Relaxed structures: Pnma HfSi(110) on P63mc AlN(10-10)

2 cells of HfSi(110) on 5 of AlN(10-10), with [001] along [0001]; the film is strained by −0.8% and −4.7% in the plane and +1.7% along its normal. The learned potential PET-MAD placed the film on the substrate, for up to three pairs of terminations. DFT then relaxed up to 6 Å on each side of the interface, with the rest of the substrate held and the rest of the film rigid, and the same atoms of each slab alone.

The interface (70 Al, 28 Hf, 70 N and 28 Si atoms), relaxed in r2SCAN+rVV10:
196
Lattice="0 4.9718 0 -15.5079 0 0 0 0 43.2" pbc="T T F"
N -12.408 3.088 6.763
N -9.306 3.088 6.763
N -6.205 3.088 6.763
N -3.103 3.088 6.763
N -0.002 3.088 6.763
Al -12.409 4.838 6.96
Al -9.308 4.838 6.96
Al -6.206 4.838 6.96
Al -3.104 4.838 6.96
Al -0.003 4.838 6.96
Al -13.958 2.504 7.529
Al -10.856 2.504 7.529
Al -7.755 2.504 7.529
Al -4.653 2.504 7.529
Al -1.552 2.504 7.529
N -13.96 0.605 7.593
N -10.858 0.605 7.593
N -7.757 0.605 7.593
N -4.655 0.605 7.593
N -1.553 0.605 7.593
N -13.958 3.065 9.403
N -10.857 3.065 9.403
N -7.755 3.065 9.403
N -4.654 3.065 9.403
N -1.552 3.065 9.403
Al -13.958 4.949 9.439
Al -10.857 4.949 9.439
Al -7.755 4.949 9.439
Al -4.654 4.949 9.439
Al -1.552 4.949 9.439
N -12.408 0.586 10.289
N -9.306 0.586 10.289
N -6.205 0.586 10.289
N -3.103 0.586 10.289
N -0.002 0.586 10.289
Al -12.407 2.49 10.285
Al -9.306 2.49 10.285
Al -6.204 2.49 10.285
Al -3.103 2.49 10.285
Al -0.001 2.49 10.285
N -12.406 3.066 12.084
N -9.305 3.066 12.084
N -6.203 3.066 12.084
N -3.102 3.066 12.084
N 0 3.066 12.084
Al -12.406 4.963 12.084
Al -9.305 4.963 12.084
Al -6.203 4.963 12.084
Al -3.102 4.963 12.084
Al 0 4.963 12.084
N -13.957 0.58 12.979
N -10.855 0.58 12.979
N -7.754 0.58 12.979
N -4.652 0.58 12.979
N -1.551 0.58 12.979
Al -13.957 2.478 12.979
Al -10.855 2.478 12.979
Al -7.754 2.478 12.979
Al -4.652 2.478 12.979
Al -1.551 2.478 12.979
N -13.957 3.066 14.77
N -10.855 3.066 14.77
N -7.754 3.066 14.77
N -4.652 3.066 14.77
N -1.551 3.066 14.77
Al -13.957 4.963 14.77
Al -10.855 4.963 14.77
Al -7.754 4.963 14.77
Al -4.652 4.963 14.77
Al -1.551 4.963 14.77
N -12.406 0.58 15.665
N -9.305 0.58 15.665
N -6.203 0.58 15.665
N -3.102 0.58 15.665
N 0 0.58 15.665
Al -12.406 2.478 15.665
Al -9.305 2.478 15.665
Al -6.203 2.478 15.665
Al -3.102 2.478 15.665
Al 0 2.478 15.665
N -12.406 3.066 17.456
N -9.305 3.066 17.456
N -6.203 3.066 17.456
N -3.102 3.066 17.456
N 0 3.066 17.456
Al -12.406 4.963 17.456
Al -9.305 4.963 17.456
Al -6.203 4.963 17.456
Al -3.102 4.963 17.456
Al 0 4.963 17.456
N -13.957 0.58 18.351
N -10.855 0.58 18.351
N -7.754 0.58 18.351
N -4.652 0.58 18.351
N -1.551 0.58 18.351
Al -13.957 2.478 18.351
Al -10.855 2.478 18.351
Al -7.754 2.478 18.351
Al -4.652 2.478 18.351
Al -1.551 2.478 18.351
N -10.867 3.068 20.148
N -4.668 3.065 20.142
N -1.523 3.063 20.145
Al -10.859 4.969 20.146
Al -4.675 4.961 20.127
Al -1.516 4.958 20.126
N -13.973 3.067 20.153
N -7.743 3.068 20.153
Al -13.974 4.966 20.157
Al -7.742 4.971 20.156
N -3.086 0.584 20.923
N -12.426 0.587 21.039
N -9.309 0.585 21.017
Al -12.422 2.479 21.03
Al -9.3 2.476 21.025
Al -3.102 2.462 20.975
N -6.19 0.576 21.066
N -0.002 0.57 21.112
Al -15.501 2.473 21.081
Al -6.205 2.474 21.078
Al -3.077 4.935 22.647
N -3.091 3.072 22.741
Al -12.441 0.006 22.826
Al -9.249 0.016 22.828
N -12.45 3.094 22.829
N -9.304 3.097 22.812
Al -6.188 0.021 22.92
N -15.504 3.064 22.922
N -6.2 3.085 22.916
Al -0.057 4.964 22.954
N -10.861 0.631 23.617
N -4.516 0.605 23.604
N -7.752 0.619 23.682
N -1.669 0.57 23.725
Al -7.785 2.431 23.737
Al -1.588 2.436 23.671
Al -10.874 2.527 23.653
Al -4.613 2.477 23.703
N -13.973 0.588 23.792
Al -13.944 2.494 23.831
Hf -3.24 0.487 25.405
Si -13.578 0.56 25.637
Hf -10.889 0.45 25.674
Si -9.866 3.002 25.988
Si -2.281 3.031 25.994
Si -5.744 0.568 26.253
Hf -12.598 2.963 26.695
Hf -4.868 2.986 26.813
Hf -7.911 1.705 27.227
Hf -0.092 1.767 27.157
Si -14.808 4.234 27.416
Si -7.109 4.154 27.554
Si -2.681 1.622 27.859
Si -10.467 1.687 27.94
Hf -9.618 4.218 28.42
Hf -1.827 4.193 28.386
Hf -12.682 0.52 28.82
Hf -4.901 0.494 28.867
Si -4.046 3.033 29.318
Si -11.844 3.06 29.305
Si -15.216 0.54 29.526
Si -7.461 0.551 29.595
Hf -14.394 2.993 30.01
Hf -6.623 2.997 30.053
Hf -9.681 1.717 30.509
Hf -1.907 1.703 30.483
Si -8.831 4.132 30.989
Si -1.069 4.129 30.978
Si -12.24 1.665 31.25
Si -4.486 1.665 31.25
Hf -11.408 4.205 31.698
Hf -3.654 4.205 31.698
Hf -14.434 0.499 32.191
Hf -6.68 0.499 32.191
Si -13.609 3.031 32.647
Si -5.855 3.031 32.647
Si -9.241 0.564 32.869
Si -1.487 0.564 32.869
Hf -8.402 2.984 33.386
Hf -0.648 2.984 33.386
Hf -11.429 1.739 33.83
Hf -3.675 1.739 33.83
Si -10.607 4.182 34.267
Si -2.853 4.182 34.267
Si -13.955 1.688 34.685
Si -6.202 1.688 34.685
Hf -13.137 4.209 34.998
Hf -5.383 4.209 34.998
Hf -8.447 0.491 35.404
Hf -0.694 0.491 35.404
Si -15.302 3.038 36.11
Si -7.548 3.038 36.11
Si -11.042 0.467 36.315
Si -3.288 0.467 36.315
Hf -10.121 2.947 36.483
Hf -2.368 2.947 36.483

The strained slab of Pnma HfSi(110) alone (28 Hf and 28 Si atoms), relaxed in r2SCAN+rVV10:
56
Lattice="0 4.9718 0 -15.5079 0 0 0 0 24" pbc="T T F"
Hf -10.917 0.479 6.591
Hf -3.163 0.479 6.591
Si -9.987 2.97 6.755
Si -2.233 2.97 6.755
Si -13.469 0.597 6.971
Si -5.715 0.597 6.971
Hf -12.563 2.994 7.686
Hf -4.809 2.994 7.686
Hf -7.894 1.742 8.084
Hf -0.14 1.742 8.084
Si -14.82 4.181 8.398
Si -7.066 4.181 8.398
Si -10.431 1.701 8.817
Si -2.677 1.701 8.817
Hf -9.598 4.229 9.249
Hf -1.844 4.229 9.249
Hf -12.652 0.512 9.724
Hf -4.898 0.512 9.724
Si -11.802 3.055 10.221
Si -4.048 3.055 10.221
Si -15.198 0.558 10.453
Si -7.444 0.558 10.453
Hf -14.365 3.001 10.924
Hf -6.611 3.001 10.924
Hf -9.658 1.712 11.39
Hf -1.904 1.712 11.39
Si -8.816 4.135 11.861
Si -1.062 4.135 11.861
Si -12.222 1.667 12.141
Si -4.468 1.667 12.141
Hf -11.39 4.207 12.59
Hf -3.636 4.207 12.59
Hf -14.416 0.501 13.083
Hf -6.662 0.501 13.083
Si -13.591 3.034 13.538
Si -5.837 3.034 13.538
Si -9.223 0.566 13.76
Si -1.469 0.566 13.76
Hf -8.384 2.986 14.277
Hf -0.63 2.986 14.277
Hf -11.411 1.741 14.722
Hf -3.657 1.741 14.722
Si -10.589 4.184 15.159
Si -2.835 4.184 15.159
Si -13.937 1.69 15.576
Si -6.183 1.69 15.576
Hf -13.119 4.211 15.889
Hf -5.365 4.211 15.889
Hf -8.429 0.493 16.295
Hf -0.675 0.493 16.295
Si -15.284 3.04 17.002
Si -7.53 3.04 17.002
Si -11.024 0.469 17.206
Si -3.27 0.469 17.206
Hf -10.103 2.95 17.374
Hf -2.349 2.95 17.374

The interface (70 Al, 28 Hf, 70 N and 28 Si atoms), relaxed in r2SCAN+rVV10:
196
Lattice="0 4.9718 0 -15.5079 0 0 0 0 43.2" pbc="T T F"
N -12.408 3.088 6.613
N -9.306 3.088 6.613
N -6.205 3.088 6.613
N -3.103 3.088 6.613
N -0.002 3.088 6.613
Al -12.409 4.838 6.809
Al -9.308 4.838 6.809
Al -6.206 4.838 6.809
Al -3.104 4.838 6.809
Al -0.003 4.838 6.809
N -13.96 0.605 7.442
N -10.858 0.605 7.442
N -7.757 0.605 7.442
N -4.655 0.605 7.442
N -1.553 0.605 7.442
Al -13.958 2.504 7.379
Al -10.856 2.504 7.379
Al -7.755 2.504 7.379
Al -4.653 2.504 7.379
Al -1.552 2.504 7.379
N -13.958 3.065 9.252
N -10.857 3.065 9.252
N -7.755 3.065 9.252
N -4.654 3.065 9.252
N -1.552 3.065 9.252
Al -13.958 4.949 9.288
Al -10.857 4.949 9.288
Al -7.755 4.949 9.288
Al -4.654 4.949 9.288
Al -1.552 4.949 9.288
N -12.408 0.586 10.139
N -9.306 0.586 10.139
N -6.205 0.586 10.139
N -3.103 0.586 10.139
N -0.002 0.586 10.139
Al -12.407 2.49 10.135
Al -9.306 2.49 10.135
Al -6.204 2.49 10.135
Al -3.103 2.49 10.135
Al -0.001 2.49 10.135
N -12.406 3.066 11.933
N -9.305 3.066 11.933
N -6.203 3.066 11.933
N -3.102 3.066 11.933
N 0 3.066 11.933
Al -12.406 4.963 11.933
Al -9.305 4.963 11.933
Al -6.203 4.963 11.933
Al -3.102 4.963 11.933
Al 0 4.963 11.933
N -13.957 0.58 12.829
N -10.855 0.58 12.829
N -7.754 0.58 12.829
N -4.652 0.58 12.829
N -1.551 0.58 12.829
Al -13.957 2.478 12.829
Al -10.855 2.478 12.829
Al -7.754 2.478 12.829
Al -4.652 2.478 12.829
Al -1.551 2.478 12.829
N -13.957 3.066 14.619
N -10.855 3.066 14.619
N -7.754 3.066 14.619
N -4.652 3.066 14.619
N -1.551 3.066 14.619
Al -13.957 4.963 14.619
Al -10.855 4.963 14.619
Al -7.754 4.963 14.619
Al -4.652 4.963 14.619
Al -1.551 4.963 14.619
N -12.406 0.58 15.515
N -9.305 0.58 15.515
N -6.203 0.58 15.515
N -3.102 0.58 15.515
N 0 0.58 15.515
Al -12.406 2.478 15.515
Al -9.305 2.478 15.515
Al -6.203 2.478 15.515
Al -3.102 2.478 15.515
Al 0 2.478 15.515
N -12.406 3.066 17.305
N -9.305 3.066 17.305
N -6.203 3.066 17.305
N -3.102 3.066 17.305
N 0 3.066 17.305
Al -12.406 4.963 17.305
Al -9.305 4.963 17.305
Al -6.203 4.963 17.305
Al -3.102 4.963 17.305
Al 0 4.963 17.305
N -13.957 0.58 18.201
N -10.855 0.58 18.201
N -7.754 0.58 18.201
N -4.652 0.58 18.201
N -1.551 0.58 18.201
Al -13.957 2.478 18.201
Al -10.855 2.478 18.201
Al -7.754 2.478 18.201
Al -4.652 2.478 18.201
Al -1.551 2.478 18.201
N -13.976 3.073 19.968
N -10.832 3.066 19.989
N -7.785 3.062 19.996
N -4.657 3.062 20.008
N -1.539 3.074 19.985
Al -13.959 4.963 19.974
Al -10.843 4.966 20.011
Al -7.771 4.964 20.023
Al -4.656 4.969 20.012
Al -1.55 4.97 19.986
Al -12.414 2.472 20.796
N -15.498 0.589 20.862
N -12.416 0.589 20.861
N -6.217 0.572 20.922
N -3.09 0.585 20.885
Al -9.309 2.473 20.938
Al -6.237 2.466 20.862
Al -3.074 2.477 20.87
Al -0.001 2.48 20.883
N -9.312 0.568 20.982
N -12.446 3.095 22.521
N -6.284 3.059 22.642
Al -3.013 0.017 22.711
Al -0.008 0.017 22.65
N -15.498 3.092 22.703
N -3.031 3.098 22.663
Al -12.471 4.968 22.655
N -9.328 3.056 22.791
Al -9.343 4.97 22.84
Al -6.206 4.963 22.753
Al -4.65 2.499 23.33
N -4.583 0.658 23.511
Al -13.938 2.44 23.497
Al -10.968 2.499 23.484
N -14 0.58 23.604
N -10.969 0.632 23.618
N -1.48 0.599 23.565
Al -1.513 2.433 23.608
N -7.75 0.51 23.728
Al -7.759 2.395 23.684
Si -12.607 3.308 25.401
Si -5.088 3.469 25.477
Hf -11.942 0.812 25.615
Hf -4.34 0.936 25.677
Hf -15.015 4.706 25.662
Hf -7.453 4.75 25.887
Si -14.255 2.067 26.509
Si -6.612 2.135 26.502
Si -2.12 4.564 26.698
Si -9.904 4.54 26.821
Hf -1.294 2.111 27.282
Hf -9.084 2.126 27.393
Hf -12.096 3.375 27.945
Hf -4.308 3.394 27.925
Si -11.273 0.95 28.264
Si -3.47 0.958 28.257
Si -14.705 3.515 28.41
Si -6.94 3.522 28.47
Hf -13.835 0.94 29.007
Hf -6.057 0.96 29.003
Hf -1.368 4.636 29.433
Hf -9.135 4.65 29.465
Si -8.269 2.102 29.933
Si -0.526 2.102 29.909
Si -11.68 4.593 30.241
Si -3.914 4.603 30.235
Hf -10.842 2.153 30.67
Hf -3.085 2.161 30.666
Hf -13.905 3.446 31.15
Hf -6.151 3.446 31.15
Si -13.061 1.02 31.602
Si -5.307 1.02 31.602
Si -8.717 3.513 31.85
Si -0.963 3.513 31.85
Hf -7.869 0.962 32.352
Hf -0.115 0.962 32.352
Hf -10.912 4.672 32.826
Hf -3.158 4.672 32.826
Si -10.077 2.143 33.248
Si -2.323 2.143 33.248
Si -13.478 4.62 33.524
Si -5.724 4.62 33.524
Hf -12.629 2.191 34.004
Hf -4.875 2.191 34.004
Hf -7.904 3.438 34.388
Hf -0.15 3.438 34.388
Si -14.813 0.996 35.08
Si -7.059 0.996 35.08
Si -10.392 3.444 35.341
Si -2.638 3.444 35.341
Hf -9.64 0.928 35.547
Hf -1.886 0.928 35.547
Hf -12.617 4.656 36.011
Hf -4.862 4.656 36.011
Si -11.832 2.159 36.695
Si -4.078 2.159 36.695

The strained slab of Pnma HfSi(110) alone (28 Hf and 28 Si atoms), relaxed in r2SCAN+rVV10:
56
Lattice="0 4.9718 0 -15.5079 0 0 0 0 25.6" pbc="T T F"
Si -12.917 3.39 7.008
Si -5.163 3.39 7.008
Hf -12.127 0.878 7.671
Hf -4.373 0.878 7.671
Hf -15.093 4.603 8.127
Hf -7.339 4.603 8.127
Si -14.359 2.074 8.324
Si -6.605 2.074 8.324
Si -9.919 4.518 8.604
Si -2.165 4.518 8.604
Hf -9.067 2.086 9.308
Hf -1.313 2.086 9.308
Hf -12.12 3.358 9.671
Hf -4.367 3.358 9.671
Si -11.269 0.934 10.153
Si -3.515 0.934 10.153
Si -14.678 3.414 10.435
Si -6.924 3.414 10.435
Hf -13.838 0.889 10.871
Hf -6.084 0.889 10.871
Hf -9.141 4.588 11.337
Hf -1.387 4.588 11.337
Si -8.287 2.036 11.854
Si -0.533 2.036 11.854
Si -11.702 4.527 12.085
Si -3.948 4.527 12.085
Hf -10.864 2.101 12.54
Hf -3.11 2.101 12.54
Hf -13.918 3.396 13.041
Hf -6.164 3.396 13.041
Si -13.074 0.97 13.494
Si -5.32 0.97 13.494
Si -8.73 3.463 13.742
Si -0.976 3.463 13.742
Hf -7.882 0.912 14.244
Hf -0.128 0.912 14.244
Hf -10.925 4.622 14.718
Hf -3.171 4.622 14.718
Si -10.09 2.093 15.14
Si -2.336 2.093 15.14
Si -13.491 4.57 15.416
Si -5.737 4.57 15.416
Hf -12.642 2.141 15.896
Hf -4.888 2.141 15.896
Hf -7.917 3.388 16.28
Hf -0.163 3.388 16.28
Si -14.826 0.946 16.971
Si -7.072 0.946 16.971
Si -10.405 3.394 17.233
Si -2.651 3.394 17.233
Hf -9.652 0.878 17.439
Hf -1.899 0.878 17.439
Hf -12.629 4.606 17.903
Hf -4.875 4.606 17.903
Si -11.845 2.109 18.587
Si -4.091 2.109 18.587
